Relaxed structures from a DFT study of the reaction PH3(g) → PH2* + H* (dissociative adsorption; PH2 goes to the Si atom and H to the Ge atom) at two bonded surface atoms (bare Si and bare Ge) on otherwise H-covered Si(110)

They can include metastable forms and reference structures, such as a clean host or a free molecule. Learned potentials proposed many of the starting structures, and made any amorphous part.

A slab (GeH25PSi59), relaxed in r2SCAN+rVV10 with the first 24 atoms held:
86
Lattice="11.5311 0 0 0 10.8716 0 0 0 25" pbc="T T F"
H 0 0.499 6
H 3.844 0.499 6
H 7.687 0.499 6
H 1.922 3.578 6
H 5.766 3.578 6
H 9.609 3.578 6
H 0 5.934 6
H 3.844 5.934 6
H 7.687 5.934 6
H 1.922 9.014 6
H 5.766 9.014 6
H 9.609 9.014 6
Si 0 1.359 7.217
Si 3.844 1.359 7.217
Si 7.687 1.359 7.217
Si 1.922 2.718 7.217
Si 5.766 2.718 7.217
Si 9.609 2.718 7.217
Si 0 6.795 7.217
Si 3.844 6.795 7.217
Si 7.687 6.795 7.217
Si 1.922 8.154 7.217
Si 5.766 8.154 7.217
Si 9.609 8.154 7.217
Si 0.003 0.001 9.131
Si 3.845 0.007 9.139
Si 7.686 -0.001 9.128
Si 1.924 4.075 9.129
Si 5.766 4.078 9.131
Si 9.611 4.077 9.13
Si 0.003 5.432 9.129
Si 3.844 5.436 9.129
Si 7.688 5.434 9.13
Si 1.924 9.515 9.129
Si 5.764 9.514 9.13
Si 9.611 9.514 9.129
Si 0.01 1.362 11.047
Si 7.688 1.363 11.045
Si 9.615 2.716 11.046
Si 0.006 6.789 11.048
Si 3.841 6.801 11.043
Si 7.687 6.798 11.048
Si 9.617 8.149 11.043
Si 1.92 8.159 11.05
Si 5.764 8.156 11.05
Si 3.842 1.344 11.08
Si 1.932 2.721 11.051
Si 5.757 2.715 11.051
Si 7.691 10.848 12.945
Si 0.014 0.013 12.974
Si 3.84 0.039 13.041
Si 1.925 4.05 12.989
Si 5.758 4.106 12.964
Si 9.617 4.079 12.964
Si 0.014 5.428 12.968
Si 3.824 5.442 12.964
Si 7.699 5.438 12.971
Si 1.94 9.526 12.963
Si 5.744 9.525 12.96
Si 9.631 9.52 12.952
Si 5.64 2.498 14.676
Si 7.692 1.359 14.842
Si 0.024 1.389 14.883
Si 2.002 2.658 14.88
Si 9.611 2.71 14.87
Si 0.011 6.803 14.873
Si 3.848 6.828 14.863
Si 7.709 6.837 14.858
Si 1.92 8.162 14.878
Si 5.776 8.162 14.873
Si 9.635 8.165 14.865
Ge 3.794 1.051 15.255
H 7.631 0.517 16.079
H 11.522 0.501 16.088
H 1.921 3.581 16.065
H 9.567 3.582 16.088
H 11.529 5.94 16.095
H 3.849 5.956 16.084
H 7.745 5.982 16.089
H 1.917 9.019 16.102
H 5.787 9.015 16.101
H 9.625 9.036 16.081
P 5.663 3.518 16.735
H 6.48 4.613 17.087
H 4.401 3.944 17.183
H 6.008 2.564 17.709

A slab (GeH25PSi59), relaxed in r2SCAN+rVV10 with the first 24 atoms held:
86
Lattice="11.5311 0 0 0 10.8716 0 0 0 25" pbc="T T F"
H 0 0.499 6
H 3.844 0.499 6
H 7.687 0.499 6
H 1.922 3.578 6
H 5.766 3.578 6
H 9.609 3.578 6
H 0 5.934 6
H 3.844 5.934 6
H 7.687 5.934 6
H 1.922 9.014 6
H 5.766 9.014 6
H 9.609 9.014 6
Si 0 1.359 7.217
Si 3.844 1.359 7.217
Si 7.687 1.359 7.217
Si 1.922 2.718 7.217
Si 5.766 2.718 7.217
Si 9.609 2.718 7.217
Si 0 6.795 7.217
Si 3.844 6.795 7.217
Si 7.687 6.795 7.217
Si 1.922 8.154 7.217
Si 5.766 8.154 7.217
Si 9.609 8.154 7.217
Si -0.001 -0.001 9.13
Si 7.685 0.003 9.129
Si 1.924 4.078 9.13
Si 5.764 4.071 9.139
Si 9.608 4.076 9.129
Si 3.847 5.433 9.13
Si 7.686 5.431 9.128
Si 11.53 5.433 9.128
Si 1.922 9.514 9.13
Si 5.767 9.514 9.128
Si 9.606 9.517 9.128
Si 3.844 10.87 9.129
Si 3.853 1.363 11.046
Si 7.678 1.359 11.048
Si 11.527 1.364 11.045
Si 1.922 2.715 11.049
Si 9.601 2.717 11.048
Si 7.692 6.788 11.046
Si 11.523 6.803 11.038
Si 1.924 8.146 11.044
Si 5.771 8.143 11.038
Si 9.603 8.162 11.047
Si 5.77 2.735 11.081
Si 3.847 6.788 11.052
Si 1.915 4.108 12.946
Si 11.512 5.44 12.95
Si 3.854 10.82 12.938
Si 7.684 0.031 12.985
Si 11.525 0.001 12.961
Si 9.6 4.073 12.97
Si 3.87 5.422 12.968
Si 7.674 5.429 12.965
Si 1.907 9.507 12.964
Si 5.792 9.5 12.955
Si 9.595 9.526 12.967
Si 5.777 4.035 13.051
Ge 3.984 1.599 14.671
Si 7.593 1.445 14.865
Si 11.518 1.368 14.869
Si 1.884 2.742 14.851
Si 9.582 2.698 14.878
Si 3.837 6.793 14.876
Si 7.694 6.793 14.88
Si 11.511 6.795 14.865
Si 1.907 8.123 14.858
Si 5.766 8.126 14.862
Si 9.602 8.154 14.872
Si 5.852 3.02 15.194
H 0.029 0.501 16.09
H 7.661 0.532 16.058
H 1.944 3.584 16.087
H 9.618 3.582 16.086
H 3.827 5.945 16.107
H 7.704 5.938 16.104
H 11.517 5.921 16.08
H 1.878 8.991 16.08
H 5.761 9.011 16.075
H 9.613 9.02 16.093
P 4.029 0.544 16.831
H 3.321 10.267 17.243
H 5.333 0.243 17.264
H 3.628 1.483 17.798
